Relaxed crystal structures

Al2SnO4 (Ama2), relaxed in HSE06:
{"group": "Ama2", "cell": {"a": 8.331, "b": 9.417, "c": 5.048}, "sites": [["Al", "8c", 0.0533, 0.1701, 0], ["Sn", "4b", 0.25, 0.0533, 0.4806], ["O", "4a", 0, 0, 0.0928], ["O", "4b", 0.25, 0.1835, 0.1392], ["O", "8c", 0.066, 0.1984, 0.6545]]}
